Relaxed crystal structures

Dy3Mg8 (R-3m), relaxed in r2SCAN:
{"group": "R-3m", "cell": {"a": 5.175, "c": 35.002}, "sites": [["Dy", "3a", 0, 0, 0], ["Dy", "6c", 0, 0, 0.4515], ["Mg", "6c", 0, 0, 0.0888], ["Mg", "6c", 0, 0, 0.1764], ["Mg", "6c", 0, 0, 0.2723], ["Mg", "6c", 0, 0, 0.3623]]}

TbMg (Fd-3m), relaxed in r2SCAN:
{"group": "Fd-3m", "origin": 1, "cell": {"a": 7.619}, "sites": [["Tb", "8a", 0, 0, 0], ["Mg", "8b", 0.5, 0.5, 0.5]]}

La6Mg23P (Fm-3m), relaxed in r2SCAN:
{"group": "Fm-3m", "cell": {"a": 14.607}, "sites": [["La", "24e", 0.2975, 0, 0], ["Mg", "4a", 0, 0, 0], ["Mg", "24d", 0, 0.25, 0.25], ["Mg", "32f", 0.1223, 0.1223, 0.1223], ["Mg", "32f", 0.327, 0.327, 0.327], ["P", "4b", 0.5, 0.5, 0.5]]}

CaMgHg (Pnma), relaxed in r2SCAN:
{"group": "Pnma", "cell": {"a": 7.617, "b": 4.6, "c": 8.832}, "sites": [["Ca", "4c", 0.0285, 0.25, 0.1772], ["Mg", "4c", 0.1433, 0.25, 0.5572], ["Hg", "4c", 0.2689, 0.25, 0.8709]]}
